Relaxed crystal structures

VOF (Cmmm), relaxed in r2SCAN+U:
{"group": "Cmmm", "cell": {"a": 3.933, "b": 4.178, "c": 3.877}, "sites": [["V", "2a", 0, 0, 0], ["O", "2b", 0.5, 0, 0], ["F", "2d", 0, 0, 0.5]]}

VOF (Fdd2), relaxed in r2SCAN+U:
{"group": "Fdd2", "cell": {"a": 7.929, "b": 9.64, "c": 6.325}, "sites": [["V", "16b", 0.0512, 0.2354, 0], ["O", "16b", 0.0163, 0.1298, 0.7256], ["F", "16b", 0.0879, 0.1362, 0.2957]]}

VOF (P21/c), relaxed in r2SCAN+U:
{"group": "P2_1/c", "cell": {"a": 5.057, "b": 4.881, "c": 5.046, "beta": 101.95}, "sites": [["V", "4e", 0.3047, 0.0327, 0.2059], ["O", "4e", 0.4561, 0.7528, 0.4903], ["F", "4e", 0.0476, 0.2984, 0.3658]]}

VOF (P21), relaxed in r2SCAN+U:
{"group": "P2_1", "cell": {"a": 2.997, "b": 9.039, "c": 4.76, "beta": 90.43}, "sites": [["V", "2a", 0.238, 0, 0.0509], ["V", "2a", 0.2541, 0.7521, 0.3907], ["O", "2a", 0.238, 0.6094, 0.101], ["O", "2a", 0.2801, 0.3719, 0.7574], ["F", "2a", 0.2362, 0.8652, 0.7407], ["F", "2a", 0.2416, 0.1321, 0.4055]]}

VOF (P1), relaxed in r2SCAN+U:
{"group": "P1", "cell": {"a": 3.023, "b": 7.008, "c": 4.725, "alpha": 103.11, "beta": 90.69, "gamma": 89.83}, "sites": [["V", "1a", 0.238, 0, 0.051], ["V", "1a", 0.2529, 0.6712, 0.2784], ["V", "1a", 0.7642, 0.337, 0.7293], ["O", "1a", 0.7193, 0.8309, 0.1849], ["O", "1a", 0.757, 0.1383, 0.9364], ["O", "1a", 0.244, 0.4779, 0.9255], ["F", "1a", 0.7555, 0.5125, 0.4252], ["F", "1a", 0.2325, 0.8181, 0.6804], ["F", "1a", 0.2665, 0.1895, 0.4527]]}

VOF (P1), relaxed in HSE06:
{"group": "P1", "cell": {"a": 3.008, "b": 7.023, "c": 4.723, "alpha": 103.07, "beta": 90.63, "gamma": 88.85}, "sites": [["V", "1a", 0.238, 0, 0.051], ["V", "1a", 0.2319, 0.6712, 0.2799], ["V", "1a", 0.742, 0.3379, 0.7344], ["O", "1a", 0.7174, 0.834, 0.1864], ["O", "1a", 0.7488, 0.1404, 0.9386], ["O", "1a", 0.237, 0.4782, 0.9346], ["F", "1a", 0.7394, 0.516, 0.4323], ["F", "1a", 0.2322, 0.8203, 0.6822], ["F", "1a", 0.2451, 0.192, 0.4547]]}

VOF (P2/m), relaxed in r2SCAN+U:
{"group": "P2/m", "cell": {"a": 4.771, "b": 2.981, "c": 7.124, "beta": 106.56}, "sites": [["V", "1a", 0, 0, 0], ["V", "2n", 0.4052, 0.5, 0.6637], ["O", "1g", 0.5, 0, 0.5], ["O", "2n", 0.235, 0.5, 0.1421], ["F", "1f", 0, 0.5, 0.5], ["F", "2m", 0.2617, 0, 0.8124]]}

VOF (P2/m), relaxed in r2SCAN+U:
{"group": "P2/m", "cell": {"a": 4.75, "b": 2.989, "c": 13.805, "beta": 96.47}, "sites": [["V", "2m", 0.1892, 0, 0.0814], ["V", "2m", 0.2964, 0, 0.4159], ["V", "2n", 0.1922, 0.5, 0.7526], ["O", "1b", 0, 0.5, 0], ["O", "1h", 0.5, 0.5, 0.5], ["O", "2m", 0.0651, 0, 0.8235], ["O", "2n", 0.1144, 0.5, 0.3433], ["F", "1c", 0, 0, 0.5], ["F", "1d", 0.5, 0, 0], ["F", "2m", 0.395, 0, 0.6795], ["F", "2n", 0.4184, 0.5, 0.1581]]}

VOF (P2/m), relaxed in r2SCAN+U:
{"group": "P2/m", "cell": {"a": 4.727, "b": 3.003, "c": 13.78, "beta": 96.44}, "sites": [["V", "1a", 0, 0, 0], ["V", "2m", 0.3833, 0, 0.1637], ["V", "2n", 0.001, 0.5, 0.3304], ["V", "1g", 0.5, 0, 0.5], ["O", "2n", 0.1953, 0.5, 0.083], ["O", "2m", 0.1358, 0, 0.2611], ["O", "2n", 0.2914, 0.5, 0.4327], ["F", "2m", 0.7016, 0, 0.0835], ["F", "2n", 0.6156, 0.5, 0.2392], ["F", "2m", 0.7879, 0, 0.3981]]}

VOF (P2/m), relaxed in r2SCAN+U:
{"group": "P2/m", "cell": {"a": 4.738, "b": 2.99, "c": 15.967, "beta": 89.85}, "sites": [["V", "2m", 0.1667, 0, 0.0708], ["V", "2m", 0.4963, 0, 0.2113], ["V", "2n", 0.0578, 0.5, 0.3545], ["V", "1g", 0.5, 0, 0.5], ["O", "1b", 0, 0.5, 0], ["O", "2n", 0.3356, 0.5, 0.142], ["O", "2m", 0.2163, 0, 0.2948], ["O", "2n", 0.3136, 0.5, 0.4421], ["F", "1d", 0.5, 0, 0], ["F", "2m", 0.8423, 0, 0.1427], ["F", "2n", 0.7037, 0.5, 0.2762], ["F", "2m", 0.8214, 0, 0.4125]]}

VOF (P-1), relaxed in r2SCAN+U:
{"group": "P-1", "cell": {"a": 3.005, "b": 4.727, "c": 13.785, "alpha": 96.45, "beta": 90.34, "gamma": 90.07}, "sites": [["V", "1a", 0, 0, 0], ["V", "1g", 0, 0.5, 0.5], ["V", "2i", 0.0064, 0.1168, 0.3361], ["V", "2i", 0.4947, 0.5008, 0.8305], ["O", "2i", 0.0091, 0.3647, 0.2389], ["O", "2i", 0.4794, 0.6948, 0.5831], ["O", "2i", 0.4975, 0.7914, 0.9327], ["F", "2i", 0.0026, 0.7122, 0.1019], ["F", "2i", 0.0114, 0.7985, 0.4163], ["F", "2i", 0.4964, 0.1151, 0.7392]]}

VOF (Pnma), relaxed in r2SCAN+U:
{"group": "Pbnm", "cell": {"a": 3.712, "b": 9.848, "c": 3.252}, "sites": [["V", "4c", -0.2644, 0.899, 0.25], ["O", "4c", 0.2433, -0.0211, 0.25], ["F", "4c", 0.4385, 0.2226, 0.25]]}
